Relaxed crystal structures

LaPt2 (Fd-3m), relaxed in PBEsol:
{"group": "Fd-3m", "origin": 2, "cell": {"a": 7.749}, "sites": [["La", "8a", 0.125, 0.125, 0.125], ["Pt", "16d", 0.5, 0.5, 0.5]]}

YPt2 (Fd-3m), relaxed in PBEsol:
{"group": "Fd-3m", "origin": 2, "cell": {"a": 7.595}, "sites": [["Y", "8a", 0.125, 0.125, 0.125], ["Pt", "16d", 0.5, 0.5, 0.5]]}

NaAu2 (Fd-3m), relaxed in PBEsol:
{"group": "Fd-3m", "origin": 2, "cell": {"a": 7.798}, "sites": [["Na", "8a", 0.125, 0.125, 0.125], ["Au", "16d", 0.5, 0.5, 0.5]]}

Au2Bi (Fd-3m), relaxed in PBEsol:
{"group": "Fd-3m", "origin": 2, "cell": {"a": 7.944}, "sites": [["Bi", "8a", 0.125, 0.125, 0.125], ["Au", "16d", 0.5, 0.5, 0.5]]}
